Relaxed structures: P6/mmm TaB2(10-12) on Fm-3m CaS(100)

4 cells of TaB2(10-12) on 5 of CaS(100), with [14-5-3] along [01-3]; the film is strained by +3.1% and +1.2% in the plane and −0.8% along its normal. The learned potential PET-MAD placed the film on the substrate, for up to three pairs of terminations. DFT then relaxed up to 6 Å on each side of the interface, with the rest of the substrate held and the rest of the film rigid, and the same atoms of each slab alone.

The strained slab of P6/mmm TaB2(10-12) alone (64 B and 32 Ta atoms), relaxed in r2SCAN+rVV10:
96
Lattice="4.0193 8.0386 0 -8.0386 4.0193 0 0 0 24" pbc="T T F"
Ta -0.919 1.131 6.893
Ta -1.924 4.146 6.893
Ta -2.928 7.16 6.893
Ta -3.933 10.175 6.893
B 0.176 3.171 7.182
B -6.857 4.176 7.182
B 0.268 4.877 7.197
B -6.765 5.881 7.197
B -0.828 6.186 7.182
B -0.736 7.891 7.197
B -1.833 9.2 7.182
B -1.741 10.905 7.197
Ta -4.755 4.877 8.124
Ta 1.274 6.886 8.124
Ta -5.76 7.891 8.124
Ta 0.269 9.901 8.124
B -1.478 2.619 8.557
B -2.483 5.634 8.557
B 3.546 7.644 8.557
B -3.488 8.648 8.557
B -1.722 0.864 9.018
B -2.727 3.878 9.018
B -3.731 6.893 9.018
B -4.736 9.907 9.018
Ta 0.547 1.62 9.506
Ta -0.458 4.634 9.506
Ta -1.463 7.649 9.506
Ta -2.467 10.663 9.506
B -4.215 3.382 9.92
B 1.814 5.392 9.92
B -5.22 6.396 9.92
B 0.809 8.406 9.92
B 1.587 3.641 10.368
B -5.447 4.646 10.368
B 0.582 6.656 10.368
B -0.422 9.67 10.368
Ta -2.164 2.391 10.852
Ta -3.169 5.405 10.852
Ta 2.86 7.415 10.852
Ta -4.174 8.42 10.852
B 0.125 3.154 11.316
B -6.908 4.159 11.316
B -0.879 6.168 11.316
B -1.884 9.183 11.316
B -0.096 1.405 11.783
B -1.101 4.42 11.783
B -2.106 7.434 11.783
B -3.111 10.449 11.783
Ta -4.838 3.174 12.251
Ta 1.191 5.184 12.251
Ta -5.842 6.189 12.251
Ta 0.187 8.198 12.251
B -1.546 0.922 12.698
B -2.551 3.937 12.698
B -3.555 6.951 12.698
B -4.56 9.966 12.698
B -2.785 2.184 13.153
B -3.79 5.198 13.153
B 2.239 7.208 13.153
B -4.794 8.213 13.153
Ta -0.518 2.939 13.647
Ta -7.551 3.944 13.647
Ta -1.522 5.954 13.647
Ta -2.527 8.968 13.647
B 1.763 3.7 14.077
B -5.271 4.705 14.077
B 0.758 6.715 14.077
B -0.247 9.729 14.077
B -5.534 2.942 14.538
B 0.495 4.952 14.538
B -6.539 5.956 14.538
B -0.51 7.966 14.538
Ta -3.205 3.717 14.953
Ta 2.824 5.726 14.953
Ta -4.21 6.731 14.953
Ta 1.819 8.741 14.953
B 0.046 1.453 15.637
B -0.959 4.467 15.637
B -1.964 7.482 15.637
B -2.969 10.496 15.637
B -1.173 2.721 16.087
B -2.178 5.735 16.087
B 3.851 7.745 16.087
B -3.183 8.75 16.087
Ta 1.182 3.505 16.306
Ta -5.851 4.51 16.306
Ta 0.178 6.52 16.306
Ta -0.827 9.534 16.306
B -2.687 2.215 16.86
B -3.692 5.23 16.86
B 2.337 7.239 16.86
B -4.697 8.244 16.86
B -3.945 3.47 17.111
B 2.084 5.48 17.111
B -4.95 6.484 17.111
B 1.079 8.494 17.111

The interface (64 B, 35 Ca, 35 S and 32 Ta atoms), relaxed in r2SCAN+rVV10:
166
Lattice="4.0193 8.0386 0 -8.0386 4.0193 0 0 0 43.2" pbc="T T F"
S -2.006 2.008 6.859
Ca -4.016 4.017 6.94
Ca 0.003 4.017 6.94
S -6.026 6.027 6.859
S -2.006 6.027 6.859
S 2.013 6.027 6.859
Ca -4.016 8.036 6.94
Ca 0.003 8.036 6.94
S -2.006 10.046 6.859
Ca -4.016 12.055 6.94
S 0 -0.001 9.734
Ca -2.007 2.009 9.699
S -4.019 4.019 9.734
S 0 4.019 9.734
Ca -6.027 6.028 9.699
Ca -2.007 6.028 9.699
Ca 2.012 6.028 9.699
S -4.019 8.038 9.734
S 0 8.038 9.734
Ca -2.007 10.047 9.699
Ca 0 0 12.556
S -2.01 2.01 12.556
Ca -4.019 4.019 12.556
Ca 0 4.019 12.556
S -6.029 6.029 12.556
S -2.01 6.029 12.556
S 2.01 6.029 12.556
Ca -4.019 8.039 12.556
Ca 0 8.039 12.556
S -2.01 10.048 12.556
S 0 0 15.398
Ca -2.01 2.01 15.398
S -4.019 4.019 15.398
S 0 4.019 15.398
Ca -6.029 6.029 15.398
Ca -2.01 6.029 15.398
Ca 2.01 6.029 15.398
S -4.019 8.039 15.398
S 0 8.039 15.398
Ca -2.01 10.048 15.398
Ca 0 0 18.241
S -2.01 2.01 18.241
Ca -4.019 4.019 18.241
Ca 0 4.019 18.241
S -6.029 6.029 18.241
S -2.01 6.029 18.241
S 2.01 6.029 18.241
Ca -4.019 8.039 18.241
Ca 0 8.039 18.241
S -2.01 10.048 18.241
S -8.036 4.021 21.006
S -0.01 3.99 21.028
Ca 1.996 6.026 21.003
Ca -2.018 2.028 21.064
S -4.01 4.021 21.135
Ca -6.021 5.996 21.105
Ca -2.017 6.012 21.072
S -4.005 8.017 21.077
S -0.007 8.059 21.123
Ca -1.978 10.055 21.118
S 1.944 6.014 23.676
Ca -4.036 11.958 23.746
Ca 0.064 4.034 23.799
S -2.036 5.982 23.921
Ca -4.156 8.046 23.883
S -1.923 2.087 24.001
Ca 0.116 8.054 24.015
S -1.892 10.113 23.993
S -6.158 5.958 24.074
Ca -4.064 4.079 24.209
B -1.227 2.472 25.872
B -2.095 5.491 25.884
B -3.207 8.445 26.223
B -4.215 11.465 26.195
B -2.386 3.777 26.443
B 2.638 8.663 26.431
B -4.417 9.709 26.418
B -3.42 6.787 26.479
Ta -2.227 10.446 26.827
Ta -7.218 5.467 26.869
Ta -0.199 4.463 27.024
Ta -1.21 7.438 27.042
B -3.912 3.22 27.168
B 2.139 5.215 27.236
B -4.894 6.236 27.247
B 1.1 8.216 27.164
B -5.13 4.482 27.618
B -0.108 9.504 27.62
B 0.912 6.474 27.66
B -6.122 7.498 27.656
Ta -1.87 2.203 28.195
Ta -2.883 5.232 28.267
Ta 3.176 7.269 28.336
Ta -3.857 8.23 28.381
B -6.596 3.991 28.64
B 0.434 2.955 28.662
B -0.574 5.995 28.722
B -1.575 9.038 28.685
B 0.203 1.231 29.148
B -0.807 4.229 29.17
B -1.807 7.262 29.196
B -2.817 10.281 29.153
Ta -4.58 2.993 29.627
Ta -5.582 5.99 29.649
Ta 0.452 8.03 29.647
Ta 1.465 4.997 29.66
B -1.289 0.745 30.095
B -2.287 3.742 30.079
B -3.291 6.756 30.12
B -4.294 9.792 30.126
B -2.522 1.999 30.548
B -3.524 5.01 30.558
B 2.501 7.025 30.582
B -4.531 8.028 30.595
Ta -0.235 2.756 31
Ta -7.271 3.771 30.998
Ta -1.243 5.768 31.009
Ta -2.249 8.793 31.009
B -4.982 4.528 31.487
B 1.047 6.538 31.487
B -5.987 7.543 31.487
B 0.042 9.552 31.487
B -5.207 2.778 31.947
B 0.822 4.787 31.947
B -6.212 5.792 31.947
B -0.183 7.802 31.947
Ta -2.923 3.539 32.424
Ta -3.928 6.553 32.424
Ta 2.101 8.563 32.424
Ta -4.932 9.568 32.424
B 0.368 1.288 32.88
B -0.637 4.302 32.88
B -1.642 7.317 32.88
B -2.647 10.331 32.88
B -0.879 2.547 33.327
B -1.884 5.561 33.327
B -2.889 8.575 33.327
B -3.894 11.59 33.327
Ta 1.394 3.303 33.772
Ta -5.64 4.308 33.772
Ta 0.389 6.317 33.772
Ta -0.616 9.332 33.772
B -2.353 2.055 34.252
B -3.358 5.07 34.252
B 2.671 7.08 34.252
B -4.363 8.084 34.252
B -3.61 3.311 34.697
B 2.419 5.32 34.697
B -4.614 6.325 34.697
B 1.415 8.335 34.697
Ta -0.303 1.065 35.145
Ta -1.308 4.079 35.145
Ta -2.312 7.094 35.145
Ta -3.317 10.108 35.145
B -5.183 2.784 36.011
B 0.846 4.794 36.011
B -6.188 5.799 36.011
B -0.159 7.808 36.011
B 0.719 3.076 36.052
B -6.315 4.081 36.052
B -0.286 6.091 36.052
B -1.291 9.105 36.052
Ta -3.085 1.812 36.381
Ta -4.09 4.826 36.381
Ta 1.939 6.836 36.381
Ta -5.095 7.841 36.381

The strained slab of P6/mmm TaB2(10-12) alone (64 B and 32 Ta atoms), relaxed in r2SCAN+rVV10:
96
Lattice="4.0193 8.0386 0 -8.0386 4.0193 0 0 0 24" pbc="T T F"
B -1.133 2.443 6.846
B -2.138 5.457 6.846
B -3.143 8.471 6.846
B -4.148 11.486 6.846
B -2.382 3.701 7.109
B -3.386 6.716 7.109
B 2.642 8.725 7.109
B -4.391 9.73 7.109
Ta -0.21 4.425 7.68
Ta -7.243 5.43 7.68
Ta -1.214 7.44 7.68
Ta -2.219 10.454 7.68
B -3.88 3.202 7.923
B 2.149 5.211 7.923
B -4.885 6.216 7.923
B 1.144 8.226 7.923
B -5.105 4.468 8.371
B 0.924 6.478 8.371
B -6.11 7.482 8.371
B -0.081 9.492 8.371
Ta -1.858 2.201 9.041
Ta -2.863 5.215 9.041
Ta 3.166 7.225 9.041
Ta -3.868 8.23 9.041
B 0.453 2.971 9.415
B -6.581 3.976 9.415
B -0.552 5.986 9.415
B -1.557 9 9.415
B 0.203 1.214 9.889
B -0.801 4.228 9.889
B -1.806 7.243 9.889
B -2.811 10.257 9.889
Ta -4.567 2.973 10.377
Ta 1.462 4.983 10.377
Ta -5.572 5.987 10.377
Ta 0.457 7.997 10.377
B -1.278 0.72 10.836
B -2.283 3.734 10.836
B -3.288 6.749 10.836
B -4.293 9.763 10.836
B -2.511 1.984 11.301
B -3.515 4.998 11.301
B 2.514 7.008 11.301
B -4.52 8.012 11.301
Ta -0.236 2.742 11.732
Ta -7.27 3.747 11.732
Ta -1.241 5.756 11.732
Ta -2.246 8.771 11.732
B -4.972 4.513 12.217
B 1.057 6.523 12.217
B -5.977 7.527 12.217
B 0.052 9.537 12.217
B -5.198 2.762 12.677
B 0.831 4.772 12.677
B -6.202 5.777 12.677
B -0.173 7.786 12.677
Ta -2.913 3.524 13.154
Ta -3.918 6.538 13.154
Ta 2.111 8.548 13.154
Ta -4.923 9.553 13.154
B 0.377 1.272 13.61
B -0.627 4.287 13.61
B -1.632 7.301 13.61
B -2.637 10.316 13.61
B -0.87 2.531 14.057
B -1.875 5.546 14.057
B -2.879 8.56 14.057
B -3.884 11.575 14.057
Ta 1.403 3.287 14.501
Ta -5.63 4.292 14.501
Ta 0.399 6.302 14.501
Ta -0.606 9.316 14.501
B -2.344 2.04 14.982
B -3.348 5.055 14.982
B 2.68 7.064 14.982
B -4.353 8.069 14.982
B -3.6 3.296 15.426
B 2.429 5.305 15.426
B -4.605 6.31 15.426
B 1.424 8.32 15.426
Ta -0.293 1.049 15.875
Ta -1.298 4.064 15.875
Ta -2.303 7.078 15.875
Ta -3.307 10.093 15.875
B -5.173 2.769 16.741
B 0.856 4.779 16.741
B -6.178 5.783 16.741
B -0.149 7.793 16.741
B 0.729 3.061 16.782
B -6.305 4.066 16.782
B -0.276 6.075 16.782
B -1.281 9.09 16.782
Ta -3.075 1.796 17.111
Ta -4.08 4.811 17.111
Ta 1.949 6.821 17.111
Ta -5.085 7.825 17.111
